Relaxed structures from a DFT study of the ligand transfer F* + Hhfac → hfac* + HF, which hands hfac to a top Hf atom (originally bonded to 5 F and 3 O) on fluorinated monoclinic HfO2(-111), with 18.3 F per nm²

They can include metastable forms and reference structures, such as a clean host or a free molecule. Learned potentials proposed many of the starting structures, and made any amorphous part.

A slab (C5F54H2Hf36O50), relaxed in r2SCAN+rVV10 with the first 48 atoms held:
147
Lattice="11.8704 0 0 -4.9449 11.0328 0 0 0 27.5" pbc="T T F"
F 9.338 1.95 6.002
F 3.736 5.632 6
F -1.868 9.308 6
F 6.496 1.331 6.55
F 0.893 5.012 6.549
F 7.156 8.689 6.55
F 2.478 2.904 6.79
F 8.741 6.584 6.793
F 3.136 10.257 6.793
F -0.059 2.375 6.91
F 6.208 6.051 6.912
F 0.603 9.726 6.913
F 7.902 3.656 7.112
F 2.297 7.333 7.113
F -3.308 11.009 7.113
F 10.588 0.273 7.436
F 4.982 3.952 7.436
F -0.624 7.63 7.437
O 4.238 0.622 7.831
Hf 9.644 2.478 7.787
O -1.368 4.301 7.831
Hf 4.039 6.155 7.787
O 4.898 7.978 7.832
Hf -1.566 9.832 7.786
Hf 6.326 0.195 8.047
Hf 0.721 3.875 8.045
Hf 6.986 7.552 8.046
Hf 3.796 2.488 8.232
Hf -1.809 6.166 8.234
Hf 4.457 9.844 8.233
F 8.348 0.873 8.5
F 2.743 4.551 8.499
F -2.862 8.229 8.502
Hf 0.484 0.349 8.714
Hf 6.749 4.027 8.713
Hf 1.143 7.705 8.713
F 1.806 2.053 8.871
O 5.873 2.157 8.941
F 8.072 5.729 8.873
O 0.267 5.835 8.941
F 2.467 9.407 8.875
O 6.533 9.512 8.942
O -0.677 2.062 9.205
O 5.588 5.74 9.205
O -0.017 9.419 9.206
O 8.494 3.226 9.455
O 2.889 6.904 9.455
O -2.716 10.583 9.456
O 3.81 2.913 10.17
O -1.795 6.591 10.173
O 4.475 10.266 10.172
O 6.603 0.207 10.48
O 0.993 3.879 10.478
O 7.263 7.555 10.481
O 0.211 0.251 10.816
O 6.478 3.928 10.816
O 0.869 7.605 10.815
Hf 5.498 1.974 11.088
Hf -0.101 5.651 11.09
Hf 6.167 9.325 11.092
O 4.21 0.42 11.267
Hf -0.293 2.31 11.3
O -1.396 4.098 11.272
Hf 5.972 5.989 11.298
O 4.871 7.774 11.267
Hf 0.368 9.667 11.296
O 9.629 1.685 11.535
Hf 8.532 3.474 11.508
O 4.026 5.361 11.534
Hf 2.924 7.147 11.515
O -1.577 9.04 11.537
Hf -2.681 10.826 11.516
Hf 8.349 0.124 11.71
Hf 2.735 3.81 11.717
Hf -2.866 7.487 11.719
O 1.758 1.852 11.989
O 8.029 5.527 11.99
O 2.419 9.204 11.98
O 7.243 1.904 12.34
O 1.638 5.58 12.331
O -3.963 9.258 12.331
O 4.425 2.868 12.635
O -1.173 6.54 12.642
O 5.099 10.215 12.643
O -0.264 2.557 13.354
O 6.003 6.238 13.35
O 0.399 9.912 13.351
O 2.655 0.054 13.609
O 8.898 3.707 13.612
O 3.309 7.409 13.608
O 3.035 10.971 13.831
F 0.173 0.053 13.935
O 2.36 3.619 13.858
F 6.425 3.739 13.921
O -3.238 7.298 13.86
F 0.832 7.404 13.944
Hf 1.487 1.758 14.089
Hf 7.75 5.44 14.086
Hf 2.152 9.115 14.082
F 5.481 1.226 14.291
F -0.111 4.891 14.321
F 6.159 8.565 14.316
Hf 4.436 3.282 14.573
Hf -1.16 6.959 14.579
Hf 5.111 10.631 14.585
Hf 7.534 1.913 14.676
Hf 1.916 5.574 14.772
Hf -3.688 9.252 14.778
O 9.613 1.468 14.947
O 4.002 5.154 14.944
Hf -1.413 3.296 15.046
Hf 4.854 6.977 15.045
O -1.593 8.831 14.96
Hf -0.744 10.658 15.035
F 3.246 1.829 15.386
F -2.359 5.494 15.37
F 3.903 9.183 15.374
F 0.33 2.121 15.696
F 6.597 5.799 15.69
F 0.994 9.463 15.69
F 8.32 3.352 15.908
F 2.727 7.05 15.921
F -2.87 10.734 15.918
F 5.788 2.867 15.991
F 0.172 6.54 16.018
F 6.479 10.203 16
F 7.311 0.736 16.152
F 1.759 4.425 16.26
F 8.043 8.092 16.262
F 4.535 0.156 16.821
F -1.089 3.85 16.821
F 5.194 7.546 16.808
F 4.392 10.843 17.747
F 4.8 4.777 17.873
F 4.125 2.765 18.304
H 8.625 3.237 18.649
F 2.477 10.236 18.576
C 8.447 0.034 18.743
C 8.011 1.489 18.745
O 9.026 2.307 18.661
C 6.435 3.269 18.72
C 4.963 3.735 18.703
O 7.302 4.147 18.657
H 5.913 1.141 18.808
C 6.704 1.873 18.811
F 4.596 4.122 19.929
F 4.115 10.764 19.89

A slab (C5F54H2Hf36O50), relaxed in r2SCAN+rVV10 with the first 48 atoms held:
147
Lattice="11.8704 0 0 -4.9449 11.0328 0 0 0 27.5" pbc="T T F"
F 9.338 1.95 6.002
F 3.736 5.632 6
F -1.868 9.308 6
F 6.496 1.331 6.55
F 0.893 5.012 6.549
F 7.156 8.689 6.55
F 2.478 2.904 6.79
F 8.741 6.584 6.793
F 3.136 10.257 6.793
F -0.059 2.375 6.91
F 6.208 6.051 6.912
F 0.603 9.726 6.913
F 7.902 3.656 7.112
F 2.297 7.333 7.113
F -3.308 11.009 7.113
F 10.588 0.273 7.436
F 4.982 3.952 7.436
F -0.624 7.63 7.437
O 4.238 0.622 7.831
Hf 9.644 2.478 7.787
O -1.368 4.301 7.831
Hf 4.039 6.155 7.787
O 4.898 7.978 7.832
Hf -1.566 9.832 7.786
Hf 6.326 0.195 8.047
Hf 0.721 3.875 8.045
Hf 6.986 7.552 8.046
Hf 3.796 2.488 8.232
Hf -1.809 6.166 8.234
Hf 4.457 9.844 8.233
F 8.348 0.873 8.5
F 2.743 4.551 8.499
F -2.862 8.229 8.502
Hf 0.484 0.349 8.714
Hf 6.749 4.027 8.713
Hf 1.143 7.705 8.713
F 1.806 2.053 8.871
O 5.873 2.157 8.941
F 8.072 5.729 8.873
O 0.267 5.835 8.941
F 2.467 9.407 8.875
O 6.533 9.512 8.942
O -0.677 2.062 9.205
O 5.588 5.74 9.205
O -0.017 9.419 9.206
O 8.494 3.226 9.455
O 2.889 6.904 9.455
O -2.716 10.583 9.456
O 3.81 2.913 10.17
O -1.795 6.591 10.172
O 4.475 10.266 10.173
O 6.604 0.206 10.482
O 0.993 3.878 10.477
O 7.262 7.557 10.482
O 0.211 0.251 10.816
O 6.478 3.927 10.816
O 0.87 7.606 10.815
Hf 5.499 1.973 11.088
Hf -0.101 5.651 11.089
Hf 6.166 9.326 11.094
O 4.211 0.42 11.268
Hf -0.293 2.31 11.3
O -1.396 4.098 11.27
Hf 5.972 5.989 11.299
O 4.871 7.775 11.268
Hf 0.369 9.666 11.296
O 9.629 1.684 11.535
Hf 8.532 3.473 11.508
O 4.026 5.361 11.533
Hf 2.924 7.147 11.514
O -1.577 9.04 11.536
Hf -2.681 10.826 11.515
Hf 8.35 0.123 11.714
Hf 2.734 3.81 11.715
Hf -2.866 7.488 11.718
O 1.758 1.852 11.989
O 8.028 5.527 11.988
O 2.421 9.204 11.982
O 7.244 1.902 12.342
O 1.637 5.58 12.328
O -3.963 9.26 12.332
O 4.424 2.868 12.634
O -1.173 6.54 12.639
O 5.098 10.216 12.65
O -0.264 2.558 13.354
O 6.003 6.236 13.35
O 0.399 9.908 13.35
O 2.655 0.057 13.608
O 8.9 3.708 13.609
O 3.307 7.403 13.606
O 3.033 10.969 13.84
F 0.173 0.056 13.934
O 2.36 3.621 13.857
F 6.425 3.74 13.918
O -3.238 7.298 13.857
F 0.831 7.403 13.942
Hf 1.487 1.761 14.088
Hf 7.751 5.439 14.084
Hf 2.153 9.112 14.083
F 5.482 1.219 14.284
F -0.111 4.891 14.319
F 6.162 8.561 14.317
Hf 4.437 3.285 14.571
Hf -1.161 6.959 14.576
Hf 5.114 10.633 14.593
Hf 7.531 1.914 14.679
Hf 1.913 5.575 14.772
Hf -3.686 9.252 14.775
O 9.61 1.47 14.949
O 4.002 5.154 14.949
Hf -1.413 3.296 15.049
Hf 4.853 6.979 15.043
O -1.591 8.831 14.956
Hf -0.743 10.658 15.03
F 3.247 1.835 15.388
F -2.361 5.499 15.37
F 3.913 9.169 15.367
F 0.329 2.12 15.696
F 6.598 5.796 15.69
F 0.997 9.467 15.69
F 8.315 3.366 15.9
F 2.721 7.055 15.917
F -2.867 10.732 15.916
F 5.794 2.85 15.979
F 0.172 6.539 16.016
F 6.492 10.197 15.995
F 7.317 0.745 16.165
F 1.764 4.427 16.263
F 8.051 8.09 16.259
F 4.536 0.161 16.816
F -1.077 3.869 16.812
F 5.185 7.519 16.819
F 4.434 10.75 17.671
F 4.69 4.482 17.852
F 2.491 10.138 18.427
O 8.973 2.235 18.555
H 8.139 3.598 18.599
C 3.516 10.963 18.643
C 8.052 1.417 18.671
F 4.06 2.59 18.699
O 7.237 4.056 18.655
C 6.68 1.763 18.827
C 6.366 3.09 18.772
C 4.933 3.591 18.835
H 5.909 1.011 18.868
F 4.085 10.633 19.806
F 4.7 4.204 19.999

A slab (C5F54H2Hf36O50), relaxed in r2SCAN+rVV10 with the first 48 atoms held:
147
Lattice="11.8704 0 0 -4.9449 11.0328 0 0 0 27.5" pbc="T T F"
F 9.338 1.95 6.002
F 3.736 5.632 6
F -1.868 9.308 6
F 6.496 1.331 6.55
F 0.893 5.012 6.549
F 7.156 8.689 6.55
F 2.478 2.904 6.79
F 8.741 6.584 6.793
F 3.136 10.257 6.793
F -0.059 2.375 6.91
F 6.208 6.051 6.912
F 0.603 9.726 6.913
F 7.902 3.656 7.112
F 2.297 7.333 7.113
F -3.308 11.009 7.113
F 10.588 0.273 7.436
F 4.982 3.952 7.436
F -0.624 7.63 7.437
O 4.238 0.622 7.831
Hf 9.644 2.478 7.787
O -1.368 4.301 7.831
Hf 4.039 6.155 7.787
O 4.898 7.978 7.832
Hf -1.566 9.832 7.786
Hf 6.326 0.195 8.047
Hf 0.721 3.875 8.045
Hf 6.986 7.552 8.046
Hf 3.796 2.488 8.232
Hf -1.809 6.166 8.234
Hf 4.457 9.844 8.233
F 8.348 0.873 8.5
F 2.743 4.551 8.499
F -2.862 8.229 8.502
Hf 0.484 0.349 8.714
Hf 6.749 4.027 8.713
Hf 1.143 7.705 8.713
F 1.806 2.053 8.871
O 5.873 2.157 8.941
F 8.072 5.729 8.873
O 0.267 5.835 8.941
F 2.467 9.407 8.875
O 6.533 9.512 8.942
O -0.677 2.062 9.205
O 5.588 5.74 9.205
O -0.017 9.419 9.206
O 8.494 3.226 9.455
O 2.889 6.904 9.455
O -2.716 10.583 9.456
O 3.814 2.909 10.173
O -1.79 6.597 10.163
O 4.47 10.264 10.196
O 6.618 0.209 10.515
O 1 3.88 10.477
O 7.255 7.568 10.494
O 0.207 0.251 10.822
O 6.481 3.922 10.816
O 0.875 7.612 10.817
Hf 5.491 1.981 11.115
Hf -0.094 5.646 11.082
Hf 6.147 9.343 11.144
O -1.403 4.101 11.243
O 4.204 0.424 11.257
Hf -0.289 2.318 11.29
Hf 5.973 5.989 11.285
O 4.872 7.773 11.297
Hf 0.38 9.682 11.301
O 9.628 1.684 11.538
Hf 8.538 3.474 11.489
O 4.021 5.364 11.5
Hf 2.921 7.14 11.51
O -1.566 9.042 11.544
Hf -2.678 10.823 11.505
Hf 2.765 3.806 11.727
Hf -2.859 7.486 11.7
Hf 8.381 0.106 11.767
O 1.767 1.852 11.968
O 8.027 5.524 11.974
O 2.428 9.201 12.011
O 1.633 5.573 12.332
O -3.952 9.266 12.347
O 7.246 1.902 12.375
O -1.18 6.517 12.62
O 4.459 2.888 12.661
O 5.089 10.206 12.734
O -0.256 2.616 13.322
O 5.977 6.146 13.343
O 0.442 10.022 13.345
O 2.621 0.047 13.606
O 8.862 3.699 13.595
O 3.264 7.337 13.588
O -3.24 7.273 13.821
O 2.36 3.629 13.864
F 0.787 7.448 13.899
F 0.151 0.087 13.982
Hf 1.468 1.782 14.041
O 3.042 10.959 13.957
Hf 7.736 5.432 14.07
Hf 2.156 9.094 14.087
F 6.414 3.687 14.236
F -0.113 4.923 14.32
F 6.224 8.498 14.303
F 5.469 1.339 14.447
Hf 7.66 1.932 14.576
Hf -1.186 6.965 14.554
Hf 4.364 3.307 14.687
Hf 1.914 5.638 14.714
Hf -3.623 9.241 14.715
O 9.694 1.511 14.844
O -1.521 8.863 14.793
Hf 5.161 10.635 14.782
O 3.958 5.215 14.956
Hf 4.862 6.987 15.024
Hf -0.741 10.706 15.009
Hf -1.392 3.359 15.064
F 3.971 9.031 15.254
F 3.172 1.768 15.381
F -2.351 5.47 15.353
F 0.35 2.192 15.663
F 6.641 5.905 15.69
F 0.984 9.505 15.671
F 8.412 3.365 15.901
F 2.6 7.161 15.874
F -2.755 10.639 15.949
F 0.112 6.597 16.013
F 6.708 10.034 15.981
F 7.146 1.19 16.238
F 1.741 4.505 16.228
F -3.569 8.021 16.195
F 5.176 3.156 16.407
F 5.096 7.459 16.844
F 4.537 0.056 16.892
F -1.084 3.799 16.874
O 4.481 10.846 16.897
H 0.893 10.539 17.7
F -0.081 0.928 17.832
O 1.84 10.365 17.945
C 9.584 0.082 18.105
C 11.039 0.174 18.633
F 6.61 9.976 18.686
C 7.237 0.129 18.852
C 8.573 0.348 19.052
F 5.735 1.904 19.073
C 6.198 0.836 19.724
F 11.097 0.698 19.863
F 5.168 0.017 19.973
H 8.871 0.824 19.973
F 6.716 1.233 20.888

A slab (C5F53HHf36O50), relaxed in r2SCAN+rVV10 with the first 48 atoms held:
145
Lattice="11.8704 0 0 -4.9449 11.0328 0 0 0 27.5" pbc="T T F"
F 9.338 1.95 6.002
F 3.736 5.632 6
F -1.868 9.308 6
F 6.496 1.331 6.55
F 0.893 5.012 6.549
F 7.156 8.689 6.55
F 2.478 2.904 6.79
F 8.741 6.584 6.793
F 3.136 10.257 6.793
F -0.059 2.375 6.91
F 6.208 6.051 6.912
F 0.603 9.726 6.913
F 7.902 3.656 7.112
F 2.297 7.333 7.113
F -3.308 11.009 7.113
F 10.588 0.273 7.436
F 4.982 3.952 7.436
F -0.624 7.63 7.437
O 4.238 0.622 7.831
Hf 9.644 2.478 7.787
O -1.368 4.301 7.831
Hf 4.039 6.155 7.787
O 4.898 7.978 7.832
Hf -1.566 9.832 7.786
Hf 6.326 0.195 8.047
Hf 0.721 3.875 8.045
Hf 6.986 7.552 8.046
Hf 3.796 2.488 8.232
Hf -1.809 6.166 8.234
Hf 4.457 9.844 8.233
F 8.348 0.873 8.5
F 2.743 4.551 8.499
F -2.862 8.229 8.502
Hf 0.484 0.349 8.714
Hf 6.749 4.027 8.713
Hf 1.143 7.705 8.713
F 1.806 2.053 8.871
O 5.873 2.157 8.941
F 8.072 5.729 8.873
O 0.267 5.835 8.941
F 2.467 9.407 8.875
O 6.533 9.512 8.942
O -0.677 2.062 9.205
O 5.588 5.74 9.205
O -0.017 9.419 9.206
O 8.494 3.226 9.455
O 2.889 6.904 9.455
O -2.716 10.583 9.456
O 3.811 2.917 10.164
O -1.792 6.593 10.187
O 4.476 10.266 10.174
O 6.605 0.198 10.475
O 0.99 3.886 10.487
O 7.276 7.567 10.515
O 0.217 0.25 10.816
O 6.475 3.931 10.813
O 0.87 7.609 10.821
Hf 5.508 1.967 11.082
Hf -0.116 5.663 11.131
Hf 6.156 9.336 11.114
O 4.202 0.424 11.241
Hf -0.294 2.316 11.277
O -1.399 4.093 11.281
Hf 5.981 6.006 11.298
O 4.862 7.782 11.264
Hf 0.374 9.673 11.293
O 9.632 1.682 11.508
Hf 8.521 3.455 11.498
O 4.039 5.365 11.545
Hf 2.926 7.146 11.515
O -1.575 9.045 11.546
Hf -2.673 10.834 11.5
Hf 8.365 0.126 11.726
Hf 2.747 3.81 11.704
Hf -2.828 7.471 11.758
O 1.744 1.857 11.991
O 8.036 5.514 11.982
O 2.434 9.205 11.981
O 7.236 1.891 12.323
O 1.653 5.581 12.336
O -3.957 9.27 12.371
O 4.428 2.842 12.626
O -1.185 6.504 12.709
O 5.118 10.238 12.659
O -0.288 2.538 13.348
O 6.045 6.338 13.339
O 0.423 9.999 13.327
O 2.62 0.067 13.599
O 8.864 3.627 13.585
O 3.266 7.381 13.64
O 2.381 3.613 13.833
F 6.412 3.761 13.901
O -3.229 7.286 13.906
F 0.805 7.466 13.881
O 3.026 10.995 13.863
Hf 7.746 5.437 14.046
Hf 1.479 1.777 14.084
Hf 2.136 9.138 14.058
F 0.164 0.037 14.163
F 5.498 1.248 14.328
F -0.019 4.874 14.356
F 6.147 8.692 14.431
Hf 4.44 3.276 14.564
Hf -3.579 9.265 14.612
Hf 7.532 1.946 14.723
Hf 2.03 5.602 14.714
Hf -1.075 6.958 14.741
Hf 5.048 10.656 14.668
O 4.12 5.168 14.836
O -1.535 8.863 14.787
O 9.602 1.531 14.946
Hf -1.412 3.318 14.96
Hf -0.738 10.696 15.041
F -2.311 5.344 15.149
Hf 4.903 7.025 15.083
F 3.24 1.814 15.378
F 3.838 9.15 15.382
F 0.34 2.26 15.697
F 6.658 5.836 15.689
F 0.974 9.458 15.676
F 8.315 3.424 15.92
F -2.824 10.695 15.904
F 5.791 2.907 16.001
F 0.533 6.517 15.951
F 2.929 6.948 15.996
F 7.391 0.795 16.229
F 1.998 4.393 16.205
F 7.891 8.349 16.217
F 5.99 10.486 16.326
F 4.556 0.161 16.827
O -1.689 7.057 16.798
O -1.102 4.041 16.869
F 5.271 7.53 16.861
C -2.049 6.721 17.941
F 9.672 1.938 18.009
C -1.701 4.243 17.975
F -2.187 9.06 18.332
C -2.126 5.438 18.515
C 9.999 2.96 18.809
C -2.487 7.885 18.866
F 8.067 7.819 19.084
F -0.707 2.667 19.402
H 9.322 5.393 19.509
F 9.063 3.078 19.75
F -1.864 7.785 20.052
